Relaxed point defects in Ti3Nb2Ge3 (Cm)

Each is one defect in a periodic cell, named by the atoms that it adds and removes. Nearby atoms may have rearranged, and its site needn't be the most stable one. Unless it was free, the lattice is the bulk crystal's, which may come from another functional.

One interstitial He atom (Ge6HeNb4Ti6), relaxed in r2SCAN with the lattice free:
17
Lattice="-0.0063 0 -5.2844 -7.622 -0.0005 -0.0092 -11.4327 6.6303 -0.0138" pbc="T T T"
Ti -5.663 0.055 -5.263
Ti -8.693 1.826 -5.28
Ti -12.504 4.914 -5.283
Ge -2.968 0.055 -5.153
He -7.705 0.056 -5.099
Ge -6.214 2.589 -5.136
Ge -10.025 4.151 -5.141
Ti -11.485 2.268 -3.884
Ti -15.295 4.472 -3.889
Ge -4.654 0.055 -2.593
Ge -9.156 2.612 -2.606
Ge -12.966 4.128 -2.61
Ti -1.933 0.055 -2.485
Nb -6.69 1.722 -2.478
Nb -10.501 5.019 -2.483
Nb -11.48 2.271 -1.231
Nb -15.292 4.468 -1.235
